Relaxed crystal structures

ZnSnO3 (R-3), relaxed in rev-vdW-DF2:
{"group": "R-3", "cell": {"a": 5.344, "c": 14.11}, "sites": [["Zn", "6c", 0, 0, 0.1341], ["Sn", "6c", 0, 0, 0.3509], ["O", "18f", 0.0071, 0.3052, 0.2514]]}

CdGeO3 (R-3), relaxed in rev-vdW-DF2:
{"group": "R-3", "cell": {"a": 5.157, "c": 15.042}, "sites": [["Cd", "6c", 0, 0, 0.1325], ["Ge", "6c", 0, 0, 0.3409], ["O", "18f", 0.011, 0.3937, 0.9283]]}

ZnGeO3 (R-3), relaxed in rev-vdW-DF2:
{"group": "R-3", "cell": {"a": 5.014, "c": 13.917}, "sites": [["Zn", "6c", 0, 0, 0.1313], ["Ge", "6c", 0, 0, 0.3441], ["O", "18f", 0.0157, 0.3771, 0.9233]]}

CaSnO3 (R-3), relaxed in rev-vdW-DF2:
{"group": "R-3", "cell": {"a": 5.534, "c": 15.285}, "sites": [["Ca", "6c", 0, 0, 0.1375], ["Sn", "6c", 0, 0, 0.3464], ["O", "18f", 0.0208, 0.3878, 0.9232]]}

CdSnO3 (R-3), relaxed in rev-vdW-DF2:
{"group": "R-3", "cell": {"a": 5.52, "c": 15.022}, "sites": [["Cd", "6c", 0, 0, 0.133], ["Sn", "6c", 0, 0, 0.3464], ["O", "18f", 0.0212, 0.3851, 0.9228]]}

NaNbO3 (R-3), relaxed in rev-vdW-DF2:
{"group": "R-3", "cell": {"a": 5.356, "c": 15.594}, "sites": [["Na", "6c", 0, 0, 0.1415], ["Nb", "6c", 0, 0, 0.3515], ["O", "18f", 0.011, 0.3961, 0.9277]]}

LiNbO3 (R-3), relaxed in rev-vdW-DF2:
{"group": "R-3", "cell": {"a": 5.217, "c": 14.227}, "sites": [["Li", "6c", 0, 0, 0.1422], ["Nb", "6c", 0, 0, 0.3558], ["O", "18f", 0.0273, 0.3172, 0.2553]]}
